Relaxed structures from a DFT study of Sc on Ti's site in TiSi2 (Fddd)

They can include metastable forms and reference structures, such as a clean host or a free molecule. Learned potentials proposed many of the starting structures, and made any amorphous part.

A periodic cell (ScSi64Ti31), relaxed in PBEsol:
96
Lattice="0 8.1787 -8.4994 0 -8.1787 -8.4994 -9.5211 8.1787 0" pbc="T T T"
Si -1.191 -0.705 -14.876
Ti -1.191 2.047 -14.876
Si -3.573 3.382 -14.877
Si -5.95 4.801 -14.877
Ti -8.33 6.146 -14.875
Si -8.33 8.89 -14.877
Si -2.379 -1.333 -12.751
Si -2.381 1.339 -12.757
Si -4.763 2.757 -12.756
Si -0.002 2.754 -12.757
Ti -2.385 4.087 -12.756
Si -9.518 5.429 -12.755
Si -4.762 5.425 -12.751
Si -7.142 6.847 -12.751
Ti -9.519 8.185 -12.756
Si -7.14 9.515 -12.756
Ti -4.758 -0.001 -12.749
Ti -7.137 4.095 -12.747
Ti -4.767 8.177 -12.747
Si -1.192 -4.798 -10.615
Ti -1.189 -2.043 -10.626
Si -3.569 -0.708 -10.626
Si -5.952 0.706 -10.626
Si -1.192 0.712 -10.637
Ti -8.326 2.043 -10.612
Ti -3.577 2.043 -10.64
Si -5.952 3.376 -10.626
Si -1.191 3.381 -10.637
Si -8.333 4.798 -10.622
Si -3.57 4.798 -10.63
Ti -5.952 6.136 -10.626
Ti -1.193 6.136 -10.626
Si -8.333 7.474 -10.63
Si -3.57 7.474 -10.622
Si -5.952 8.896 -10.626
Ti -8.326 10.228 -10.64
Si -8.335 12.98 -10.626
Si -0.002 -6.84 -8.495
Si -2.381 -5.424 -8.495
Ti -4.758 -4.085 -8.503
Si -2.379 -2.753 -8.501
Si -4.762 -1.332 -8.499
Ti -7.146 -0.001 -8.503
Ti -2.382 -0.001 -8.506
Si -4.766 1.341 -8.506
Si -7.141 2.757 -8.496
Si -2.398 2.766 -8.546
Ti -9.519 4.087 -8.496
Ti -4.767 4.095 -8.505
Ti 0 4.094 -8.506
Si -7.142 5.424 -8.501
Si -2.386 5.429 -8.497
Si -9.518 6.842 -8.497
Si -4.762 6.847 -8.501
Si -0.003 6.846 -8.501
Ti -7.137 8.176 -8.505
Ti -2.385 8.185 -8.496
Si -9.505 9.506 -8.546
Si -4.763 9.515 -8.496
Si -7.137 10.93 -8.506
Si -7.142 13.604 -8.499
Si -1.191 -3.381 -6.376
Ti -3.574 -2.053 -6.376
Si -1.191 -0.754 -6.376
Si -5.953 -0.708 -6.378
Si -3.601 0.691 -6.378
Ti -5.953 2.046 -6.376
Sc -1.191 2.046 -6.376
Si -8.33 3.382 -6.375
Si -3.601 3.402 -6.374
Si -5.953 4.801 -6.375
Si -1.191 4.847 -6.376
Ti -8.33 6.126 -6.377
Ti -3.574 6.146 -6.377
Si -5.95 7.471 -6.375
Si -8.302 8.87 -6.374
Si -3.573 8.89 -6.375
Ti -5.951 10.225 -6.376
Si -8.302 11.581 -6.378
Si -0.003 -2.753 -4.252
Si -2.386 -1.336 -4.255
Si -4.762 5.425 -4.253
Si -7.141 6.847 -4.253
Ti 0 -0.001 -4.247
Si -2.398 1.327 -4.206
Si -4.766 2.751 -4.246
Ti -7.146 4.094 -4.25
Ti -2.382 4.094 -4.247
Si -7.137 9.52 -4.246
Si -9.505 10.944 -4.206
Si -1.191 0.712 -2.115
Ti -3.577 2.05 -2.113
Si -5.952 3.387 -2.126
Si -3.569 4.801 -2.127
Ti -5.952 6.136 -2.126
Si -8.335 7.47 -2.127
